Relaxed structures: Ni5O8

In Ni5O8, a fraction x of the O atoms was replaced by S. Every composition used one cell of 13 atoms with 8 of these sites, and the atoms and the lattice relaxed.

Ni5O8 (C2/m), spin-polarized, not the ground state, relaxed in r2SCAN:
{"group": "C2/m", "cell": {"a": 9.164, "b": 5.578, "c": 4.77, "beta": 95.9}, "sites": [["Ni", "2a", 0, 0, 0], ["Ni", "4h", 0, 0.2525, 0.5], ["Ni", "4i", 0.209, 0.5, 0.0558], ["O", "4i", 0.1041, 0, 0.3483], ["O", "4i", 0.1114, 0.5, 0.3845], ["O", "8j", 0.1189, 0.2299, 0.8479]]}

Ni5O8 (C2/m), spin-polarized, not the ground state, relaxed in PBEsol (doubtful):
{"group": "C2/m", "cell": {"a": 9.039, "b": 5.527, "c": 4.82, "beta": 95.55}, "sites": [["Ni", "2a", 0, 0, 0], ["Ni", "4h", 0, 0.253, 0.5], ["Ni", "4i", 0.2134, 0.5, 0.0538], ["O", "4i", 0.1034, 0, 0.3456], ["O", "4i", 0.1129, 0.5, 0.3766], ["O", "8j", 0.126, 0.2332, 0.8514]]}

Ni5S5O3 (Cm), relaxed in PBEsol:
{"group": "Cm", "cell": {"a": 10.087, "b": 6.255, "c": 5.288, "beta": 94.01}, "sites": [["Ni", "2a", 0.0079, 0, 0.0234], ["Ni", "2a", 0.2028, 0.5, 0.9178], ["Ni", "2a", 0.2661, 0, 0.9868], ["Ni", "4b", 0.0066, 0.2422, 0.5056], ["O", "2a", 0.0811, 0.5, 0.6376], ["O", "2a", 0.1018, 0, 0.7239], ["O", "2a", 0.4339, 0.5, 0.3389], ["S", "2a", 0.3763, 0, 0.3528], ["S", "4b", 0.1482, 0.2556, 0.1839], ["S", "4b", 0.3602, 0.2755, 0.8199]]}

Ni5S7O (Cm), relaxed in PBEsol:
{"group": "Cm", "cell": {"a": 10.261, "b": 6.389, "c": 5.757, "beta": 99.05}, "sites": [["Ni", "2a", 0.208, 0.5, 0.0832], ["Ni", "2a", 0.2873, 0, 0.9299], ["Ni", "2a", 0.4963, 0.5, 0.9777], ["Ni", "4b", 0.4961, 0.2605, 0.5049], ["O", "2a", 0.4194, 0.5, 0.6452], ["S", "2a", 0.109, 0, 0.3422], ["S", "2a", 0.1163, 0.5, 0.4031], ["S", "2a", 0.3729, 0, 0.6104], ["S", "4b", 0.1288, 0.2416, 0.8569], ["S", "4b", 0.3706, 0.2675, 0.1423]]}

Ni5S8 (C2/m), relaxed in r2SCAN:
{"group": "C2/m", "cell": {"a": 9.419, "b": 6.565, "c": 6.4, "beta": 101.63}, "sites": [["Ni", "2a", 0, 0, 0], ["Ni", "4h", 0, 0.2538, 0.5], ["Ni", "4i", 0.2125, 0.5, 0.055], ["S", "4i", 0.1459, 0.5, 0.3905], ["S", "4i", 0.1506, 0, 0.4065], ["S", "8j", 0.1166, 0.2365, 0.8527]]}

Ni5S8 (C2/m), relaxed in PBEsol:
{"group": "C2/m", "cell": {"a": 9.237, "b": 6.554, "c": 6.267, "beta": 100.99}, "sites": [["Ni", "2a", 0, 0, 0], ["Ni", "4h", 0, 0.252, 0.5], ["Ni", "4i", 0.2082, 0.5, 0.0607], ["S", "4i", 0.1425, 0.5, 0.3893], ["S", "4i", 0.1459, 0, 0.3967], ["S", "8j", 0.1187, 0.2377, 0.8521]]}
